Relaxed structures from a DFT study of the etch step (*O)3Si(CH3) + HF(g) → (*O)3SiF + CH4(g) (HF replacing CH3) on amorphous SiO2 with 4.1 Si-CH3 per nm²

They can include metastable forms, forms that only their symmetry keeps from distorting, and reference structures, such as a clean host or a free molecule. Many lattices were held, and may come from another functional. Learned potentials proposed many of the starting structures, and made any amorphous part.

A slab (6 C, 1 F, 25 H, 54 O and 29 Si atoms), relaxed in r2SCAN+rVV10 with the first 34 atoms held:
115
Lattice="12.0481 0 0 -0.1842 12.0409 0 0 0 25" pbc="T T F"
H 6.495 8.504 6
H 1.397 2.37 6.221
H 5.891 4.253 6.189
H 11.44 11.547 6.235
O 0.269 11.591 6.618
O 0.771 2.226 6.933
O 8.161 3.645 7.092
H 10.633 4.226 7.212
Si 6.606 3.958 7.436
Si 6.571 8.685 7.449
Si 0.771 0.764 7.654
O 7.192 10.182 7.744
H 2.94 4.14 7.884
Si 9.444 3.98 8.027
O 5.941 2.668 8.148
O 7.549 7.546 8.092
O 5.076 8.57 8.086
O 2.237 0.405 8.21
O 6.488 5.182 8.481
O 9.145 0.083 8.704
O 11.695 0.874 8.784
O 9.067 5.368 8.81
O 3.884 10.753 8.875
O 9.703 2.679 8.951
Si 7.654 6.183 8.968
Si 7.948 10.878 9.001
Si 3.326 0.06 9.347
Si 10.2 1.178 9.301
Si 4.285 9.267 9.312
O 8.806 9.659 9.647
O 2.968 8.441 9.835
O 6.863 11.426 10.101
O 5.329 9.28 10.562
O 2.308 11.819 10.685
Si 2.991 4.305 9.335
O 2.981 5.899 9.482
O 4.47 1.164 9.659
Si 5.352 2.521 9.664
O 4.362 3.747 9.986
O 1.773 3.627 10.17
O 7.333 6.455 10.528
Si 2.848 7.031 10.597
O 6.512 2.626 10.811
O 10.331 1.085 10.902
Si 9.229 9.487 11.203
O 1.42 6.823 11.344
O 10.706 10.052 11.439
O 11.708 3.269 11.594
O 4.149 7.028 11.583
Si 1.281 3.339 11.692
O 9.051 7.975 11.715
Si 7.112 11.456 11.709
O 9.015 3.146 11.819
Si 10.437 2.333 11.935
Si 4.986 8.395 11.916
Si 7.57 2.41 12.019
Si 7.712 7.088 11.964
Si 2.03 0.321 12.134
O 7.924 0.842 12.062
O 8.207 10.356 12.095
O 1.978 1.954 12.213
O 0.342 11.859 12.368
O 6.43 7.961 12.514
O 1.658 4.598 12.681
O 5.892 11.223 12.746
Si 1.171 6.157 12.812
Si 11.459 10.611 12.755
O 3.983 9.245 12.859
O 8.076 5.99 13.069
O 0.329 9.358 13.203
O 2.806 11.66 13.239
O 10.713 1.771 13.413
O 11.721 6.204 13.449
O 7.043 2.722 13.53
O 1.955 7.204 13.804
Si 3.383 10.306 13.934
O 10.408 11.192 13.867
H 10.396 4.31 14.18
H 8.916 3.442 14.295
Si 1.162 8.549 14.333
Si 6.001 11.18 14.401
Si 10.307 0.649 14.509
Si 8.57 5.84 14.628
H 8.323 10.338 14.699
O 8.731 0.944 14.84
C 9.473 4.237 14.76
H 7.101 9.077 14.754
O 6.18 0.682 14.926
Si 7.347 1.82 14.889
O 2.269 9.583 14.866
O 4.569 10.668 14.948
Si 11.328 6.642 15.013
O 9.733 6.951 15.011
C 7.325 10.102 15.06
H 4.619 1.275 15.406
H 6.288 5.43 15.428
O 0.064 8.037 15.399
H 6.73 7.129 15.583
F 3.86 1.747 15.701
C 7.099 6.107 15.708
H 0.337 0.754 15.796
H 9.733 3.958 15.781
H -0.038 4.381 15.83
C 11.318 0.828 16.029
C 11.957 5.394 16.229
H 7.315 10.144 16.153
C 7.105 2.752 16.45
H 11.145 1.795 16.509
H 6.078 3.127 16.478
H 0.921 5.691 16.521
H 7.784 3.579 16.63
H 11.08 0.042 16.751
H 7.322 5.964 16.769
H 11.349 5.374 17.138
H 7.208 2.036 17.272

A slab (6 C, 1 F, 25 H, 54 O and 29 Si atoms), relaxed in r2SCAN+rVV10 with the first 34 atoms held:
115
Lattice="12.0481 0 0 -0.1842 12.0409 0 0 0 25" pbc="T T F"
H 6.495 8.504 6
H 1.397 2.37 6.221
H 5.891 4.253 6.189
H 11.44 11.547 6.236
O 0.269 11.591 6.618
O 0.771 2.226 6.933
O 8.161 3.645 7.092
H 10.633 4.226 7.212
Si 6.606 3.958 7.436
Si 6.571 8.685 7.449
Si 0.771 0.764 7.654
O 7.192 10.182 7.744
H 2.94 4.14 7.884
Si 9.444 3.98 8.027
O 5.941 2.668 8.148
O 7.549 7.546 8.092
O 5.076 8.57 8.086
O 2.237 0.405 8.21
O 6.488 5.182 8.481
O 9.145 0.083 8.704
O 11.695 0.874 8.784
O 9.067 5.368 8.81
O 3.884 10.753 8.875
O 9.703 2.679 8.951
Si 7.654 6.183 8.968
Si 7.948 10.878 9.001
Si 3.326 0.06 9.347
Si 10.2 1.178 9.301
Si 4.285 9.267 9.312
O 8.806 9.659 9.647
O 2.968 8.441 9.835
O 6.863 11.426 10.101
O 5.329 9.28 10.562
O 2.308 11.819 10.685
Si 3.002 4.309 9.334
O 2.992 5.903 9.486
O 4.468 1.165 9.66
Si 5.353 2.519 9.66
O 4.371 3.749 9.987
O 1.786 3.627 10.166
O 7.332 6.448 10.53
Si 2.845 7.034 10.6
O 6.526 2.619 10.789
O 10.348 1.091 10.9
Si 9.211 9.48 11.208
O 1.414 6.819 11.34
O 10.687 10.052 11.447
O 11.717 3.291 11.571
O 4.136 7.039 11.597
Si 1.288 3.347 11.685
O 9.044 7.966 11.717
Si 7.107 11.462 11.714
O 9.03 3.153 11.801
Si 10.456 2.346 11.922
Si 4.985 8.4 11.921
O 7.964 0.839 12.033
Si 7.593 2.402 11.983
Si 7.707 7.077 11.97
Si 2.02 0.324 12.127
O 8.178 10.337 12.1
O 1.972 1.958 12.215
O 0.331 11.862 12.345
O 6.426 7.955 12.513
O 1.668 4.6 12.68
Si 11.455 10.614 12.749
Si 1.169 6.158 12.812
O 5.893 11.294 12.771
O 4.001 9.271 12.866
O 8.06 5.982 13.082
O 0.335 9.368 13.193
O 2.783 11.67 13.247
O 10.754 1.789 13.397
O 7.046 2.704 13.489
O 11.722 6.192 13.455
O 1.954 7.21 13.796
Si 3.383 10.323 13.939
O 10.418 11.207 13.867
H 8.925 3.471 14.212
H 10.435 4.281 14.303
Si 1.161 8.554 14.326
Si 5.99 11.226 14.435
Si 10.348 0.672 14.497
Si 8.562 5.826 14.641
H 7.084 9.092 14.675
O 8.777 0.984 14.827
Si 7.38 1.802 14.818
C 9.455 4.218 14.778
H 8.301 10.358 14.763
O 2.271 9.585 14.864
O 6.235 0.705 15
Si 11.315 6.648 15.012
O 9.721 6.953 14.999
O 4.549 10.716 14.959
C 7.288 10.095 15.06
O 0.055 8.045 15.385
H 6.333 5.319 15.506
H 6.685 7.046 15.659
H 0.382 0.776 15.762
H 9.578 3.884 15.809
C 7.112 6.043 15.755
H 11.96 4.396 15.891
C 11.367 0.854 16.01
F 7.3 2.774 16.057
H 7.231 10.062 16.152
C 11.928 5.421 16.257
H 11.199 1.823 16.487
H 0.894 5.71 16.547
H 11.135 0.073 16.738
H 7.39 5.892 16.802
H 11.313 5.44 17.162
H 7.277 0.237 17.789
H 8.809 1.133 17.852
H 8.636 11.394 17.88
C 8.285 0.245 18.204
H 8.23 0.261 19.291

A slab (6 C, 1 F, 25 H, 54 O and 29 Si atoms), relaxed in r2SCAN+rVV10 with the first 34 atoms held:
115
Lattice="12.0481 0 0 -0.1842 12.0409 0 0 0 25" pbc="T T F"
H 6.495 8.504 6
H 1.397 2.37 6.221
H 5.891 4.253 6.189
H 11.44 11.547 6.235
O 0.269 11.591 6.618
O 0.771 2.226 6.933
O 8.161 3.645 7.092
H 10.633 4.226 7.212
Si 6.606 3.958 7.436
Si 6.571 8.685 7.449
Si 0.771 0.764 7.654
O 7.192 10.182 7.744
H 2.94 4.14 7.884
Si 9.444 3.98 8.027
O 5.941 2.668 8.148
O 7.549 7.546 8.092
O 5.076 8.57 8.086
O 2.237 0.405 8.21
O 6.488 5.182 8.481
O 9.145 0.083 8.704
O 11.695 0.874 8.784
O 9.067 5.368 8.81
O 3.884 10.753 8.875
O 9.703 2.679 8.951
Si 7.654 6.183 8.968
Si 7.948 10.878 9.001
Si 3.326 0.06 9.347
Si 10.2 1.178 9.301
Si 4.285 9.267 9.312
O 8.806 9.659 9.647
O 2.968 8.441 9.835
O 6.863 11.426 10.101
O 5.329 9.28 10.562
O 2.308 11.819 10.685
Si 2.992 4.306 9.335
O 2.983 5.9 9.481
O 4.471 1.164 9.658
Si 5.353 2.52 9.665
O 4.363 3.746 9.986
O 1.774 3.628 10.168
O 7.331 6.455 10.527
Si 2.848 7.031 10.597
O 6.513 2.625 10.81
O 10.334 1.088 10.902
Si 9.228 9.486 11.203
O 1.42 6.823 11.342
O 10.705 10.054 11.439
O 11.709 3.273 11.591
O 4.148 7.029 11.583
Si 1.282 3.341 11.69
O 9.05 7.974 11.713
Si 7.113 11.457 11.709
O 9.016 3.148 11.817
Si 10.439 2.336 11.935
Si 4.986 8.396 11.916
Si 7.572 2.409 12.018
Si 7.711 7.087 11.962
Si 2.031 0.323 12.133
O 7.93 0.843 12.058
O 8.205 10.353 12.096
O 1.979 1.956 12.21
O 0.343 11.861 12.366
O 6.431 7.961 12.512
O 1.662 4.6 12.677
O 5.894 11.23 12.749
Si 1.174 6.159 12.811
Si 11.459 10.614 12.754
O 3.985 9.25 12.857
O 8.071 5.987 13.067
O 0.334 9.362 13.197
O 2.809 11.663 13.239
O 10.718 1.774 13.412
O 7.043 2.719 13.529
O 11.725 6.203 13.451
O 1.959 7.208 13.798
Si 3.385 10.31 13.933
O 10.41 11.197 13.866
H 10.402 4.316 14.195
H 8.918 3.455 14.285
Si 1.166 8.553 14.328
Si 6.004 11.182 14.403
Si 10.311 0.654 14.509
Si 8.57 5.851 14.625
H 7.126 9.082 14.712
H 8.332 10.357 14.729
O 8.734 0.951 14.833
C 9.472 4.246 14.762
O 6.186 0.681 14.935
Si 7.35 1.823 14.89
O 2.271 9.587 14.865
O 4.572 10.668 14.948
Si 11.324 6.652 15.01
O 9.731 6.968 14.99
C 7.328 10.099 15.057
O 0.065 8.043 15.392
H 4.63 1.238 15.464
H 6.308 5.419 15.482
H 6.708 7.133 15.555
C 7.106 6.127 15.715
H 0.333 0.732 15.811
F 3.861 1.679 15.78
H 9.718 3.958 15.784
H -0.002 4.407 15.835
C 11.314 0.834 16.033
C 11.928 5.41 16.247
H 7.291 10.103 16.15
H 11.159 1.813 16.496
C 7.11 2.756 16.451
H 6.069 3.089 16.502
H 7.757 3.612 16.611
H 0.855 5.742 16.613
H 11.053 0.067 16.767
H 7.353 6.035 16.776
H 11.261 5.347 17.112
H 7.262 2.05 17.275

A slab (6 C, 1 F, 25 H, 54 O and 29 Si atoms), relaxed in r2SCAN+rVV10 with the first 34 atoms held:
115
Lattice="12.0481 0 0 -0.1842 12.0409 0 0 0 25" pbc="T T F"
H 6.495 8.504 6
H 1.397 2.37 6.221
H 5.891 4.253 6.189
H 11.44 11.547 6.235
O 0.269 11.591 6.618
O 0.771 2.226 6.933
O 8.161 3.645 7.092
H 10.633 4.226 7.212
Si 6.606 3.958 7.436
Si 6.571 8.685 7.449
Si 0.771 0.764 7.654
O 7.192 10.182 7.744
H 2.94 4.14 7.884
Si 9.444 3.98 8.027
O 5.941 2.668 8.148
O 7.549 7.546 8.092
O 5.076 8.57 8.086
O 2.237 0.405 8.21
O 6.488 5.182 8.481
O 9.145 0.083 8.704
O 11.695 0.874 8.784
O 9.067 5.368 8.81
O 3.884 10.753 8.875
O 9.703 2.679 8.951
Si 7.654 6.183 8.968
Si 7.948 10.878 9.001
Si 3.326 0.06 9.347
Si 10.2 1.178 9.301
Si 4.285 9.267 9.312
O 8.806 9.659 9.647
O 2.968 8.441 9.835
O 6.863 11.426 10.101
O 5.329 9.28 10.562
O 2.308 11.819 10.685
Si 2.997 4.308 9.335
O 2.983 5.902 9.476
O 4.469 1.165 9.659
Si 5.35 2.521 9.661
O 4.369 3.751 9.985
O 1.783 3.624 10.169
O 7.33 6.45 10.529
Si 2.849 7.03 10.596
O 6.516 2.623 10.805
O 10.328 1.086 10.903
Si 9.223 9.482 11.205
O 1.422 6.819 11.341
O 10.699 10.052 11.441
O 11.712 3.273 11.572
O 4.15 7.027 11.578
Si 1.286 3.342 11.689
O 9.044 7.97 11.713
Si 7.101 11.446 11.712
O 9.019 3.139 11.826
Si 10.45 2.336 11.931
Si 4.98 8.396 11.916
Si 7.579 2.397 12.003
Si 7.702 7.087 11.965
Si 2.028 0.321 12.132
O 7.919 0.833 12.077
O 8.201 10.35 12.096
O 1.974 1.954 12.214
O 0.339 11.858 12.36
O 6.426 7.967 12.511
O 1.653 4.597 12.68
O 5.879 11.214 12.741
Si 1.177 6.159 12.812
O 3.966 9.25 12.846
Si 11.453 10.615 12.754
O 8.057 5.992 13.078
O 0.322 9.363 13.205
O 2.8 11.667 13.247
O 10.745 1.786 13.41
O 11.726 6.205 13.45
O 7.021 2.729 13.515
H 5.657 3.74 13.722
O 1.957 7.212 13.798
Si 3.383 10.307 13.931
O 10.405 11.21 13.863
F 4.91 4.265 13.953
H 10.374 4.331 14.191
H 8.895 3.467 14.299
Si 1.163 8.554 14.33
Si 5.995 11.184 14.403
Si 10.324 0.669 14.506
Si 8.557 5.871 14.639
H 7.147 9.086 14.676
H 8.329 10.381 14.742
O 8.759 1.003 14.84
C 9.45 4.26 14.77
O 6.209 0.672 14.914
Si 7.34 1.811 14.897
O 2.264 9.592 14.865
O 4.569 10.653 14.947
Si 11.325 6.653 15.007
O 9.734 6.976 14.99
C 7.324 10.098 15.047
O 0.068 8.04 15.399
H 6.268 5.537 15.477
H 6.784 7.213 15.638
C 7.113 6.175 15.744
H 0.351 0.688 15.799
H 9.709 3.97 15.788
H -0.033 4.397 15.832
C 11.338 0.829 16.028
H 7.271 10.076 16.14
C 11.931 5.405 16.239
C 7.064 2.786 16.426
H 6.068 3.236 16.378
H 11.217 1.814 16.487
H 7.785 3.568 16.644
H 0.876 5.717 16.574
H 11.056 0.072 16.765
H 7.363 6.017 16.797
H 11.287 5.365 17.123
H 7.061 2.074 17.258

A slab (6 C, 1 F, 25 H, 54 O and 29 Si atoms), relaxed in r2SCAN+rVV10 with the first 34 atoms held:
115
Lattice="12.0481 0 0 -0.1842 12.0409 0 0 0 25" pbc="T T F"
H 6.495 8.504 6
H 1.397 2.37 6.221
H 5.891 4.253 6.189
H 11.44 11.547 6.235
O 0.269 11.591 6.618
O 0.771 2.226 6.933
O 8.161 3.645 7.092
H 10.633 4.226 7.212
Si 6.606 3.958 7.436
Si 6.571 8.685 7.449
Si 0.771 0.764 7.654
O 7.192 10.182 7.744
H 2.94 4.14 7.884
Si 9.444 3.98 8.027
O 5.941 2.668 8.148
O 7.549 7.546 8.092
O 5.076 8.57 8.086
O 2.237 0.405 8.21
O 6.488 5.182 8.481
O 9.145 0.083 8.704
O 11.695 0.874 8.784
O 9.067 5.368 8.81
O 3.884 10.753 8.875
O 9.703 2.679 8.951
Si 7.654 6.183 8.968
Si 7.948 10.878 9.001
Si 3.326 0.06 9.347
Si 10.2 1.178 9.301
Si 4.285 9.267 9.312
O 8.806 9.659 9.647
O 2.968 8.441 9.835
O 6.863 11.426 10.101
O 5.329 9.28 10.562
O 2.308 11.819 10.685
Si 2.997 4.306 9.335
O 2.988 5.9 9.481
O 4.468 1.164 9.656
Si 5.354 2.517 9.665
O 4.367 3.746 9.988
O 1.778 3.628 10.169
O 7.332 6.453 10.528
Si 2.849 7.031 10.597
O 6.509 2.608 10.815
O 10.335 1.089 10.902
Si 9.225 9.485 11.204
O 1.418 6.819 11.338
O 10.701 10.058 11.44
O 11.71 3.275 11.588
O 4.147 7.029 11.585
Si 1.283 3.344 11.689
O 9.051 7.972 11.71
Si 7.106 11.452 11.712
O 9.009 3.153 11.79
Si 10.431 2.346 11.921
Si 4.984 8.398 11.917
Si 7.577 2.401 12.017
Si 7.71 7.088 11.963
Si 2.028 0.323 12.132
O 7.936 0.834 12.081
O 8.2 10.349 12.094
O 1.977 1.959 12.216
O 0.336 11.871 12.365
O 6.428 7.96 12.509
O 1.661 4.601 12.68
O 5.882 11.222 12.74
Si 1.171 6.163 12.81
O 3.973 9.252 12.849
Si 11.452 10.621 12.753
O 8.072 5.993 13.071
O 0.324 9.373 13.206
O 2.799 11.669 13.246
O 10.68 1.798 13.408
O 7.075 2.725 13.532
O 11.724 6.204 13.451
O 1.957 7.216 13.792
Si 3.389 10.312 13.933
O 10.398 11.217 13.858
H 10.392 4.327 14.21
H 8.902 3.476 14.294
Si 1.164 8.559 14.33
Si 6.004 11.184 14.403
Si 10.342 0.672 14.514
Si 8.566 5.868 14.633
H 7.131 9.074 14.659
H 8.331 10.35 14.72
C 9.461 4.26 14.776
O 6.234 0.669 14.916
Si 7.338 1.835 14.905
O 2.27 9.592 14.863
O 4.572 10.665 14.946
O 8.781 0.985 14.964
Si 11.325 6.656 15.012
O 9.735 6.979 14.992
C 7.324 10.082 15.034
H 6.277 5.503 15.437
O 0.07 8.044 15.396
H 6.754 7.193 15.598
H 0.427 0.718 15.687
C 7.102 6.163 15.716
H 9.701 3.968 15.798
H -0.043 4.399 15.845
C 11.428 0.837 15.982
H 7.284 10.062 16.127
C 11.935 5.412 16.243
C 7.057 2.792 16.443
H 6.04 3.192 16.418
H 11.316 1.815 16.458
H 8.665 0.296 16.586
H 7.742 3.612 16.637
H 0.885 5.72 16.567
H 11.202 0.073 16.73
H 7.326 6.012 16.775
H 11.3 5.386 17.134
H 7.112 2.088 17.279
F 8.408 12.033 17.473

A slab (6 C, 1 F, 25 H, 54 O and 29 Si atoms), relaxed in r2SCAN+rVV10 with the first 34 atoms held:
115
Lattice="12.0481 0 0 -0.1842 12.0409 0 0 0 25" pbc="T T F"
H 6.495 8.504 6
H 1.397 2.37 6.221
H 5.891 4.253 6.189
H 11.44 11.547 6.235
O 0.269 11.591 6.618
O 0.771 2.226 6.933
O 8.161 3.645 7.092
H 10.633 4.226 7.212
Si 6.606 3.958 7.436
Si 6.571 8.685 7.449
Si 0.771 0.764 7.654
O 7.192 10.182 7.744
H 2.94 4.14 7.884
Si 9.444 3.98 8.027
O 5.941 2.668 8.148
O 7.549 7.546 8.092
O 5.076 8.57 8.086
O 2.237 0.405 8.21
O 6.488 5.182 8.481
O 9.145 0.083 8.704
O 11.695 0.874 8.784
O 9.067 5.368 8.81
O 3.884 10.753 8.875
O 9.703 2.679 8.951
Si 7.654 6.183 8.968
Si 7.948 10.878 9.001
Si 3.326 0.06 9.347
Si 10.2 1.178 9.301
Si 4.285 9.267 9.312
O 8.806 9.659 9.647
O 2.968 8.441 9.835
O 6.863 11.426 10.101
O 5.329 9.28 10.562
O 2.308 11.819 10.685
Si 2.993 4.305 9.335
O 2.985 5.9 9.48
O 4.471 1.163 9.658
Si 5.353 2.52 9.665
O 4.363 3.746 9.987
O 1.773 3.628 10.168
O 7.332 6.455 10.528
Si 2.848 7.031 10.596
O 6.513 2.628 10.81
O 10.333 1.087 10.902
Si 9.228 9.486 11.203
O 1.419 6.821 11.339
O 10.705 10.054 11.437
O 11.71 3.27 11.593
O 4.148 7.028 11.583
Si 1.283 3.34 11.69
O 9.05 7.974 11.714
Si 7.113 11.457 11.709
O 9.017 3.148 11.819
Si 10.439 2.333 11.936
Si 4.985 8.395 11.916
Si 7.573 2.41 12.018
Si 7.71 7.087 11.963
Si 2.03 0.323 12.133
O 7.928 0.843 12.057
O 8.206 10.354 12.096
O 1.981 1.956 12.211
O 0.341 11.863 12.364
O 6.43 7.961 12.513
O 1.663 4.599 12.677
O 5.894 11.229 12.748
Si 1.173 6.158 12.808
Si 11.46 10.613 12.751
O 3.983 9.25 12.856
O 8.07 5.988 13.07
O 0.337 9.362 13.192
O 2.806 11.664 13.24
O 10.717 1.771 13.413
O 11.724 6.202 13.446
O 7.042 2.721 13.528
O 1.957 7.206 13.797
Si 3.384 10.309 13.932
O 10.41 11.193 13.865
H 10.403 4.312 14.192
H 8.923 3.444 14.299
Si 1.165 8.552 14.326
Si 6.002 11.182 14.403
Si 10.305 0.648 14.508
Si 8.571 5.845 14.626
H 7.108 9.081 14.743
H 8.327 10.345 14.712
O 8.727 0.943 14.827
C 9.476 4.242 14.765
O 6.177 0.683 14.931
Si 7.346 1.82 14.887
O 2.271 9.585 14.864
O 4.57 10.667 14.947
Si 11.328 6.649 15.007
O 9.734 6.96 14.996
C 7.326 10.104 15.061
H 4.603 1.255 15.437
O 0.062 8.045 15.388
H 6.301 5.429 15.467
H 6.732 7.134 15.595
F 3.835 1.699 15.746
C 7.111 6.116 15.723
H 0.321 0.73 15.82
H 9.729 3.966 15.788
H -0.002 4.4 15.84
C 11.301 0.827 16.038
C 11.951 5.411 16.238
H 7.306 10.132 16.155
H 11.139 1.802 16.505
C 7.117 2.745 16.454
H 6.083 3.098 16.506
H 7.78 3.587 16.623
H 0.894 5.735 16.566
H 11.039 0.055 16.766
H 7.356 5.985 16.78
H 11.313 5.372 17.126
H 7.254 2.028 17.27

A slab (5 C, 1 F, 21 H, 54 O and 29 Si atoms), relaxed in r2SCAN+rVV10 with the first 34 atoms held:
110
Lattice="12.0481 0 0 -0.1842 12.0409 0 0 0 25" pbc="T T F"
H 6.495 8.504 6
H 1.397 2.37 6.221
H 5.891 4.253 6.189
H 11.44 11.547 6.235
O 0.269 11.591 6.618
O 0.771 2.226 6.933
O 8.161 3.645 7.092
H 10.633 4.226 7.212
Si 6.606 3.958 7.436
Si 6.571 8.685 7.449
Si 0.771 0.764 7.654
O 7.192 10.182 7.744
H 2.94 4.14 7.884
Si 9.444 3.98 8.027
O 5.941 2.668 8.148
O 7.549 7.546 8.092
O 5.076 8.57 8.086
O 2.237 0.405 8.21
O 6.488 5.182 8.481
O 9.145 0.083 8.704
O 11.695 0.874 8.784
O 9.067 5.368 8.81
O 3.884 10.753 8.875
O 9.703 2.679 8.951
Si 7.654 6.183 8.968
Si 7.948 10.878 9.001
Si 3.326 0.06 9.347
Si 10.2 1.178 9.301
Si 4.285 9.267 9.312
O 8.806 9.659 9.647
O 2.968 8.441 9.835
O 6.863 11.426 10.101
O 5.329 9.28 10.562
O 2.308 11.819 10.685
Si 3.001 4.309 9.334
O 2.994 5.902 9.484
O 4.469 1.164 9.659
Si 5.353 2.518 9.66
O 4.37 3.747 9.988
O 1.785 3.627 10.166
O 7.331 6.45 10.529
Si 2.847 7.033 10.599
O 6.526 2.621 10.79
O 10.346 1.09 10.9
Si 9.214 9.48 11.207
O 1.415 6.818 11.337
O 10.689 10.052 11.444
O 11.717 3.286 11.573
O 4.139 7.038 11.595
Si 1.288 3.345 11.685
O 9.045 7.967 11.716
Si 7.107 11.461 11.714
O 9.03 3.152 11.804
Si 10.455 2.343 11.924
Si 4.986 8.4 11.921
O 7.957 0.841 12.037
Si 7.591 2.405 11.986
Si 7.707 7.078 11.969
Si 2.022 0.322 12.129
O 8.183 10.341 12.099
O 1.975 1.957 12.214
O 0.333 11.862 12.346
O 6.428 7.957 12.513
O 1.667 4.6 12.678
Si 11.457 10.614 12.748
Si 1.168 6.158 12.808
O 5.893 11.286 12.77
O 3.999 9.268 12.864
O 8.06 5.979 13.076
O 0.338 9.368 13.191
O 2.786 11.667 13.247
O 10.751 1.785 13.399
O 11.719 6.195 13.444
O 7.045 2.71 13.492
O 1.952 7.207 13.793
Si 3.383 10.319 13.94
O 10.419 11.205 13.867
H 8.928 3.462 14.221
H 10.432 4.282 14.3
Si 1.161 8.552 14.325
Si 5.99 11.225 14.435
Si 10.341 0.667 14.498
Si 8.559 5.824 14.637
H 7.065 9.088 14.745
H 8.3 10.339 14.707
O 8.769 0.977 14.821
Si 7.375 1.801 14.817
C 9.454 4.218 14.778
O 2.271 9.58 14.864
O 6.225 0.707 14.992
Si 11.312 6.643 15.004
O 9.719 6.95 14.992
O 4.552 10.707 14.959
C 7.298 10.107 15.064
O 0.053 8.039 15.381
H 6.327 5.319 15.492
H 6.674 7.047 15.638
C 7.103 6.047 15.744
H 0.356 0.732 15.81
H 9.583 3.892 15.811
H -0.027 4.397 15.842
C 11.338 0.85 16.026
F 7.304 2.764 16.063
C 11.929 5.407 16.241
H 7.294 10.13 16.159
H 11.188 1.834 16.479
H 0.868 5.729 16.583
H 11.062 0.091 16.763
H 7.371 5.902 16.794
H 11.277 5.367 17.118

A slab (5 C, 1 F, 21 H, 54 O and 29 Si atoms), relaxed in r2SCAN+rVV10 with the first 34 atoms held:
110
Lattice="12.0481 0 0 -0.1842 12.0409 0 0 0 25" pbc="T T F"
H 6.495 8.504 6
H 1.397 2.37 6.221
H 5.891 4.253 6.189
H 11.44 11.547 6.235
O 0.269 11.591 6.618
O 0.771 2.226 6.933
O 8.161 3.645 7.092
H 10.633 4.226 7.212
Si 6.606 3.958 7.436
Si 6.571 8.685 7.449
Si 0.771 0.764 7.654
O 7.192 10.182 7.744
H 2.94 4.14 7.884
Si 9.444 3.98 8.027
O 5.941 2.668 8.148
O 7.549 7.546 8.092
O 5.076 8.57 8.086
O 2.237 0.405 8.21
O 6.488 5.182 8.481
O 9.145 0.083 8.704
O 11.695 0.874 8.784
O 9.067 5.368 8.81
O 3.884 10.753 8.875
O 9.703 2.679 8.951
Si 7.654 6.183 8.968
Si 7.948 10.878 9.001
Si 3.326 0.06 9.347
Si 10.2 1.178 9.301
Si 4.285 9.267 9.312
O 8.806 9.659 9.647
O 2.968 8.441 9.835
O 6.863 11.426 10.101
O 5.329 9.28 10.562
O 2.308 11.819 10.685
Si 3.001 4.309 9.335
O 2.992 5.902 9.485
O 4.469 1.165 9.659
Si 5.353 2.519 9.66
O 4.37 3.748 9.987
O 1.786 3.627 10.167
O 7.332 6.45 10.529
Si 2.846 7.033 10.6
O 6.526 2.622 10.791
O 10.346 1.09 10.9
Si 9.214 9.48 11.207
O 1.416 6.818 11.34
O 10.69 10.051 11.441
O 11.718 3.285 11.575
O 4.139 7.037 11.594
Si 1.289 3.345 11.686
O 9.044 7.967 11.717
Si 7.107 11.461 11.713
O 9.032 3.151 11.804
Si 10.456 2.341 11.925
Si 4.987 8.4 11.921
O 7.958 0.841 12.037
Si 7.592 2.405 11.985
Si 7.707 7.077 11.97
Si 2.022 0.323 12.128
O 8.183 10.341 12.098
O 1.976 1.957 12.215
O 0.333 11.863 12.345
O 6.428 7.956 12.514
O 1.667 4.6 12.68
Si 11.458 10.612 12.744
Si 1.169 6.158 12.811
O 5.893 11.286 12.769
O 3.999 9.268 12.864
O 8.061 5.978 13.077
O 0.343 9.368 13.184
O 2.786 11.668 13.246
O 10.751 1.781 13.4
O 11.72 6.194 13.449
O 7.048 2.711 13.492
O 1.953 7.207 13.798
Si 3.384 10.32 13.939
O 10.419 11.2 13.863
H 8.939 3.455 14.223
H 10.441 4.281 14.292
Si 1.161 8.554 14.323
Si 5.99 11.226 14.433
Si 10.341 0.661 14.496
Si 8.562 5.816 14.637
H 7.062 9.089 14.742
H 8.3 10.337 14.714
O 8.769 0.972 14.821
Si 7.378 1.799 14.816
C 9.465 4.215 14.776
O 2.27 9.583 14.863
O 6.226 0.707 14.992
Si 11.312 6.649 15.006
O 9.717 6.947 14.996
O 4.552 10.709 14.958
C 7.296 10.106 15.065
O 0.048 8.049 15.376
H 6.338 5.288 15.507
H 6.67 7.02 15.641
C 7.108 6.024 15.749
H 0.357 0.716 15.804
H 9.599 3.89 15.808
H 11.972 4.401 15.886
C 11.34 0.833 16.024
F 7.309 2.762 16.063
H 7.285 10.128 16.159
C 11.934 5.427 16.252
H 11.192 1.812 16.488
H 0.899 5.722 16.54
H 11.067 0.067 16.754
H 7.388 5.888 16.796
H 11.321 5.442 17.157
